Relaxed point defects in B7N7As3Ge3 (P3)

Each is one defect in a periodic cell, named by the atoms that it adds and removes. Nearby atoms may have rearranged, and its site needn't be the most stable one. Unless it was free, the lattice is the bulk crystal's, which may come from another functional.

One N vacancy (As18B42Ge18N41, net moment 1 μB), relaxed in r2SCAN:
119
Lattice="-9.9041 -5.7181 0 19.8082 0 0 9.9041 5.7181 15.5975" pbc="T T T"
B -7.051 -4.99 1.715
B -0.449 -4.99 1.72
B 6.154 -4.99 1.72
N -5.636 -4.719 1.7
N 0.966 -4.718 1.704
N 7.569 -4.719 1.707
B -2.807 -4.174 1.703
B 3.795 -4.174 1.702
B 10.398 -4.174 1.703
N -1.393 -3.901 1.709
N 5.21 -3.901 1.711
N 11.813 -3.901 1.705
B -5.165 -3.357 1.706
B 1.438 -3.357 1.71
B 8.04 -3.357 1.714
N -3.751 -3.085 1.694
N 2.852 -3.085 1.697
N 9.455 -3.085 1.7
B -0.921 -2.54 1.718
B 5.682 -2.54 1.721
B 12.285 -2.54 1.715
N 0.494 -2.268 1.713
N 7.097 -2.268 1.72
N 13.7 -2.268 1.708
B 3.324 -1.724 1.717
B 9.927 -1.723 1.72
B 16.529 -1.723 1.716
N -1.864 -1.451 1.712
N 4.739 -1.451 1.712
N 11.342 -1.451 1.712
B 0.965 -0.906 1.713
B 7.569 -0.906 1.719
B 14.171 -0.905 1.711
N 2.381 -0.634 1.713
N 8.984 -0.634 1.722
N 15.586 -0.634 1.718
B 5.211 -0.09 1.708
B 11.814 -0.089 1.707
B 18.416 -0.089 1.708
N 6.626 0.183 1.694
N 13.228 0.183 1.688
N 19.831 0.183 1.69
As -3.313 -2.326 5.438
As 13.14 -0.396 5.44
As 3.257 -2.305 5.508
As 9.863 -2.333 5.511
As -0.032 -0.41 5.508
As 6.544 -0.421 5.511
As 3.265 1.503 5.491
As 9.858 1.486 5.495
As 16.462 1.487 5.49
Ge 1.053 -2.326 6.6
Ge 7.655 -2.328 6.601
Ge 14.285 -2.285 6.583
Ge 4.344 -0.395 6.627
Ge 10.971 -0.417 6.596
Ge 17.562 -0.429 6.588
Ge 7.652 1.499 6.59
Ge 14.251 1.481 6.584
Ge 20.887 1.49 6.623
Ge 14.229 -2.369 9.088
Ge 1.049 -2.331 9.062
Ge 7.651 -2.333 9.061
Ge 4.331 -0.424 9.1
Ge 10.968 -0.423 9.069
Ge 17.539 -0.44 9.058
Ge 7.645 1.495 9.063
Ge 14.249 1.459 9.055
Ge 20.868 1.464 9.096
As -0.064 -0.436 10.166
As 6.553 -0.426 10.168
As 13.161 -0.424 10.194
As 9.851 1.484 10.166
As 16.453 1.478 10.158
As 6.546 3.389 10.188
As 13.15 3.368 10.167
As 19.754 3.384 10.166
As 3.218 1.425 10.281
B 2.393 -0.593 13.824
N 5.164 -0.077 13.839
B 6.609 0.191 13.846
B 19.822 0.179 13.843
B 4.221 0.994 13.827
N 7.087 1.546 13.847
N 20.342 1.522 13.835
B 21.744 1.783 13.822
N 4.697 2.339 13.836
N 11.344 2.37 13.849
B 12.751 2.654 13.849
N 22.2 3.136 13.832
B 10.41 3.46 13.848
B 23.601 3.46 13.843
B 14.647 4.266 13.848
N 10.899 4.845 13.844
N 11.812 -0.1 13.86
N 18.415 -0.092 13.867
B 13.223 0.192 13.856
N 9.453 0.728 13.878
N 16.055 0.728 13.889
B 10.869 0.997 13.861
B 17.471 1 13.871
N 13.694 1.561 13.856
B 8.512 1.821 13.859
B 15.113 1.819 13.865
N 17.958 2.358 13.863
B 6.138 2.623 13.853
B 19.376 2.629 13.856
N 8.991 3.186 13.856
N 15.587 3.183 13.857
B 17.007 3.45 13.863
N 13.226 4.044 13.854
N 19.833 3.989 13.882
N 26.42 3.986 13.889
B 8.032 4.263 13.87
B 21.244 4.253 13.858
N 17.46 4.817 13.871
N 24.07 4.814 13.87
B 18.882 5.086 13.881
B 25.487 5.085 13.886
